Relaxed structures: Pm-3m KMgH3(110) on Fd-3m Ge(110)

1 cell of KMgH3(110) on 1 of Ge(110), with [001] along [1-10]; the film is strained by +0.7% and +0.7% in the plane and +0.0% along its normal. The learned potential PET-MAD placed the film on the substrate, for up to three pairs of terminations. DFT then relaxed up to 6 Å on each side of the interface, with the rest of the substrate held and the rest of the film rigid, and the same atoms of each slab alone.

The interface (22 Ge, 23 H, 7 K and 7 Mg atoms), relaxed in r2SCAN+rVV10:
59
Lattice="4.0008 0 0 0 5.658 0 0 0 56" pbc="T T F"
H 0.011 1.942 6.981
H 2.002 5.136 6.978
Ge 0.004 2.852 8.223
Ge 2.004 4.229 8.223
Ge 2.004 0.001 10.195
Ge 0.004 1.418 10.194
Ge 0.002 2.829 12.197
Ge 2.003 4.246 12.197
Ge 2 0 14.198
Ge 0 1.415 14.198
Ge 0 2.829 16.198
Ge 2 4.244 16.198
Ge 2 0 18.198
Ge 0 1.415 18.198
Ge 0 2.829 20.199
Ge 2 4.244 20.199
Ge 2 0 22.199
Ge 0 1.415 22.199
Ge 0.003 2.816 24.238
Ge 2.003 4.235 24.167
Ge 2.005 0.012 26.124
Ge 0.005 1.429 26.294
Ge 2.006 4.137 27.996
Ge 0.007 2.707 28.44
H 2 5.256 29.117
Mg 0.024 1.272 30.852
H 2.023 1.187 31.068
K 2.026 3.932 31.128
H 0.024 5.399 32.221
H 0.025 2.629 32.348
K 2.025 1.199 33.724
Mg 0.025 4.038 33.769
H 2.026 4.046 33.784
H 0.026 5.469 35.13
H 0.026 2.632 35.159
Mg 0.026 1.216 36.556
H 2.026 1.216 36.556
K 2.026 4.045 36.556
H 0.026 2.63 37.961
H 0.026 5.459 37.961
K 2.026 1.216 39.365
Mg 0.026 4.045 39.365
H 2.026 4.045 39.365
H 0.026 2.63 40.769
H 0.026 5.459 40.769
Mg 0.026 1.216 42.173
H 2.026 1.216 42.173
K 2.026 4.045 42.173
H 0.026 2.63 43.578
H 0.026 5.459 43.578
K 2.025 1.242 44.952
H 2.024 4.04 44.976
Mg 0.025 4.054 44.998
H 0.023 5.514 46.249
H 0.022 2.723 46.493
Mg 0.025 1.11 47.662
H 2.022 1.392 47.676
K 2.024 4.141 48.012
H 0.023 5.563 49.018

The strained slab of Pm-3m KMgH3(110) alone (21 H, 7 K and 7 Mg atoms), relaxed in r2SCAN+rVV10:
35
Lattice="4.0008 0 0 0 5.658 0 0 0 33.6" pbc="T T F"
H 0.031 5.553 7.158
K 2.031 4.157 8.144
Mg 0.032 1.117 8.504
H 2.032 1.394 8.462
H 0.032 2.748 9.631
H 0.031 5.537 9.922
K 2.032 1.253 11.215
Mg 0.031 4.067 11.163
H 2.032 4.057 11.17
H 0.031 2.629 12.549
H 0.032 5.458 12.609
Mg 0.032 1.224 13.983
H 2.032 1.224 13.983
K 2.032 4.053 13.983
H 0.032 2.639 15.387
H 0.032 5.468 15.387
K 2.032 1.224 16.791
Mg 0.032 4.053 16.791
H 2.032 4.053 16.791
H 0.032 2.639 18.196
H 0.032 5.468 18.196
Mg 0.032 1.224 19.6
H 2.032 1.224 19.6
K 2.032 4.053 19.6
H 0.032 2.639 21.004
H 0.032 5.468 21.004
K 2.031 1.25 22.378
H 2.03 4.048 22.402
Mg 0.031 4.063 22.424
H 0.029 5.522 23.676
H 0.028 2.731 23.92
Mg 0.031 1.118 25.089
H 2.028 1.4 25.103
K 2.03 4.149 25.439
H 0.029 5.571 26.445
